Relaxed structures from a DFT study of Sb on Al's site in In3AlAs4 (P-43m)

They can include metastable forms and reference structures, such as a clean host or a free molecule. Learned potentials proposed many of the starting structures, and made any amorphous part.

A periodic cell (Al5As24In18Sb, charge +2), relaxed in DD-RSH-CAM:
48
Lattice="-5.9727 -5.9727 5.9727 -5.9727 5.9727 5.9727 -5.9727 0 -11.9455" pbc="T T T"
As -7.394 1.43 -7.394
In -8.905 -2.943 -6.024
Al -5.972 0 -5.957
In -8.914 2.955 -5.903
As -10.434 -4.466 -4.464
As -7.4 -1.421 -4.535
As -10.512 1.416 -4.541
As -4.553 1.443 -4.547
In -3.044 -0.059 -3.038
In -8.95 -0.003 -2.977
In -5.97 2.979 -2.975
In -11.988 -2.933 -2.935
In -11.874 2.96 -2.949
As -16.405 -1.5 -1.51
As -10.501 -1.422 -1.42
As -4.574 -1.423 -1.433
As -13.356 1.427 -1.427
As -7.405 1.434 -1.432
As -10.515 4.553 -1.409
In -8.961 -2.996 -0.002
Al -11.923 0.002 0.008
Al -5.999 0.001 -0.006
In -8.962 2.97 -0.002
As -13.349 -1.424 1.432
As -7.42 -1.426 1.42
As -10.514 1.433 1.432
As -4.562 1.427 1.423
As -7.408 4.551 1.408
As -1.514 -1.501 1.507
In -5.928 -2.934 2.932
In -6.045 2.959 2.944
In -14.877 -0.059 3.037
In -8.968 -0.003 2.976
In -3.033 0.07 3.03
In -11.951 2.979 2.972
As -7.485 -4.465 4.46
As -10.523 -1.418 4.534
As -13.367 1.444 4.546
As -7.406 1.417 4.539
As -4.552 -1.426 4.552
In -9.008 2.955 5.897
Sb -5.975 -5.966 5.972
In -9.017 -2.942 6.018
Al -11.951 0.001 5.958
Al -5.973 0.014 5.972
As -7.394 -1.43 7.39
As -10.523 1.429 7.392
In -8.91 0.067 8.912

A periodic cell (Al5As24In18Sb, charge +1, net moment 1 μB), relaxed in DD-RSH-CAM:
48
Lattice="-5.9727 -5.9727 5.9727 -5.9727 5.9727 5.9727 -5.9727 0 -11.9455" pbc="T T T"
As -10.391 4.415 -7.525
As -7.386 1.416 -7.413
Sb -11.939 -5.958 -5.966
In -8.898 -2.92 -5.999
Al -11.942 0.015 -5.972
Al -5.953 0.012 -5.977
In -8.899 2.949 -5.933
As -13.357 -1.423 -4.555
As -4.555 1.461 -4.566
As -7.379 -1.392 -4.534
As -10.509 1.43 -4.546
As -10.369 -4.396 -4.395
In -5.979 -2.98 -2.994
In -14.874 0.047 -3.012
In -8.958 0.009 -2.986
In -3.048 -0.026 -3.042
In -11.969 -2.92 -2.924
In -11.892 2.952 -2.938
As -10.507 -1.39 -1.406
As -4.558 -1.424 -1.437
As -13.358 1.427 -1.4
As -7.406 1.441 -1.443
As -10.5 4.55 -1.417
In -8.959 -2.966 0
Al -11.93 0.013 0.039
Al -5.987 0.01 -0.027
In -8.959 2.975 -0.001
As -13.361 -1.425 1.444
As -7.41 -1.396 1.413
As -10.509 1.444 1.45
As -4.553 1.425 1.403
As -7.415 4.549 1.418
In -5.949 -2.928 2.933
In -6.022 2.953 2.936
In -11.94 -2.984 2.995
In -8.96 0.004 2.989
In -3.036 0.048 3.014
In -14.865 -0.02 3.051
As -7.538 -4.41 4.408
As -10.536 -1.398 4.538
As -7.403 1.427 4.543
As -4.556 -1.423 4.554
As -13.356 1.462 4.572
In -9.015 2.946 5.928
In -9.012 -2.927 5.999
Al -11.955 0.01 5.984
As -10.526 1.417 7.418
As -7.525 4.412 7.524

A periodic cell (Al5As24In18Sb), relaxed in DD-RSH-CAM:
48
Lattice="-5.9727 -5.9727 5.9727 -5.9727 5.9727 5.9727 -5.9727 0 -11.9455" pbc="T T T"
As -7.379 1.383 -7.436
Sb -11.919 -5.941 -5.996
In -8.913 -2.938 -5.964
Al -5.952 -0.002 -6.001
In -8.887 2.916 -5.955
As -4.577 1.464 -4.597
As -7.37 -1.39 -4.543
As -10.517 1.425 -4.547
As -10.345 -4.366 -4.328
In -3.059 0.004 -3.061
In -5.988 -2.983 -2.989
In -14.88 -0.013 -2.996
In -8.966 0 -2.997
In -11.957 -2.912 -2.91
In -11.926 2.936 -2.935
As -4.54 -1.441 -1.453
As -7.409 1.438 -1.458
As -10.524 -1.36 -1.389
As -13.379 1.409 -1.388
As -10.497 4.528 -1.426
Al -5.982 -0.006 -0.066
In -8.971 -2.943 0.001
In -8.958 2.965 0.003
Al -11.948 0.02 0.062
As -13.385 -1.428 1.449
As -7.403 -1.38 1.399
As -4.546 1.386 1.366
As -7.421 4.539 1.427
As -10.511 1.441 1.464
In -5.972 -2.933 2.929
In -5.997 2.911 2.903
In -11.943 -2.978 2.988
In -8.954 -0.003 2.997
In -3.031 0.003 2.989
In -14.865 0.004 3.069
As -7.598 -4.369 4.362
As -4.399 4.327 4.388
As -10.562 -1.379 4.543
As -7.4 1.424 4.542
As -4.554 -1.439 4.553
As -13.354 1.47 4.605
In -9.028 -2.921 5.978
Al -11.966 0.016 6.006
Al -5.966 0 5.964
In -9.018 2.927 5.952
As -7.377 -1.436 7.378
As -10.525 1.393 7.442
As -7.519 4.387 7.512

A periodic cell (Al5As24In18Sb, charge -2), relaxed in DD-RSH-CAM:
48
Lattice="-5.9727 -5.9727 5.9727 -5.9727 5.9727 5.9727 -5.9727 0 -11.9455" pbc="T T T"
As -7.352 1.386 -7.441
In -8.916 -2.816 -6.058
Al -5.901 0.04 -5.978
In -8.901 2.941 -5.994
Sb -11.369 5.552 -5.381
As -7.349 -1.338 -4.572
As -4.501 1.481 -4.557
As -10.525 1.449 -4.548
As -10.233 -4.046 -4.232
In -6.044 -2.962 -2.964
In -8.987 -0.009 -3.01
In -12.042 -2.805 -2.918
In -2.901 0.175 -2.934
In -11.966 2.938 -2.919
As -4.536 -1.382 -1.511
As -7.41 1.435 -1.455
As -10.548 -1.327 -1.361
As -13.412 1.394 -1.362
As -10.516 4.52 -1.397
In -8.942 -2.952 -0.052
Al -5.952 0.005 -0.056
In -8.952 2.98 0.016
Al -11.962 0.038 0.093
As -4.52 1.449 1.31
As -13.366 -1.451 1.449
As -7.403 -1.374 1.384
As -7.448 4.587 1.433
As -10.538 1.482 1.479
In -15.031 -0.052 2.905
In -6.007 2.934 2.858
In -11.916 -2.975 2.998
In -6.132 -3 3.008
In -8.971 0.006 2.974
In -3.044 0.044 2.957
As -4.398 4.314 4.329
As -4.616 -1.377 4.487
As -13.414 1.384 4.526
As -7.413 1.45 4.52
As -10.531 -1.384 4.555
As -7.223 -4.653 4.683
In -8.889 -3.009 5.806
In -9.068 2.95 5.912
Al -11.979 0.024 5.988
Al -5.978 0.025 5.97
As -7.458 -1.37 7.341
As -10.598 1.45 7.416
As -7.615 4.316 7.565
In -8.986 0.041 8.922

A periodic cell (Al5As24In18Sb, charge -1, net moment 1 μB), relaxed in DD-RSH-CAM:
48
Lattice="-5.9727 -5.9727 5.9727 -5.9727 5.9727 5.9727 -5.9727 0 -11.9455" pbc="T T T"
As -7.416 1.33 -7.418
Al -5.959 -0.011 -5.983
In -8.947 -2.966 -5.946
In -8.929 2.857 -5.934
As -13.328 -1.449 -4.585
As -4.585 1.436 -4.559
As -7.383 -1.399 -4.53
As -10.568 1.415 -4.496
As -10.348 -4.348 -4.235
In -6.016 -2.992 -2.954
In -3.09 -0.061 -3.017
In -14.886 -0.048 -3.004
In -8.995 -0.022 -2.979
In -12.074 3.018 -3.026
In -6.001 2.994 -2.984
In -12.012 -2.932 -2.862
As -4.551 -1.494 -1.392
As -10.546 -1.379 -1.351
As -13.393 1.416 -1.402
As -7.433 1.431 -1.447
As -10.553 4.477 -1.414
Al -5.987 -0.002 -0.063
In -8.981 -2.961 0.039
In -8.977 2.962 0.025
Al -11.969 0.034 0.057
As -13.414 -1.436 1.435
As -7.409 -1.37 1.403
As -4.549 1.337 1.404
As -10.537 1.435 1.486
As -7.417 4.515 1.462
In -5.987 -2.945 2.948
In -2.914 -0.127 2.882
In -6.019 2.842 2.943
In -8.984 -0.024 3.021
In -14.903 -0.055 3.103
As -7.686 -4.338 4.347
As -4.377 4.251 4.358
As -4.518 -1.429 4.518
As -10.598 -1.393 4.571
As -13.385 1.438 4.625
As -7.45 1.402 4.587
Sb -5.462 -5.432 5.46
Al -5.94 -0.009 5.941
In -9.066 -2.934 6.029
Al -11.971 0.025 6.037
In -8.911 3.011 6.091
As -7.233 4.649 7.232
As -10.507 1.412 7.441
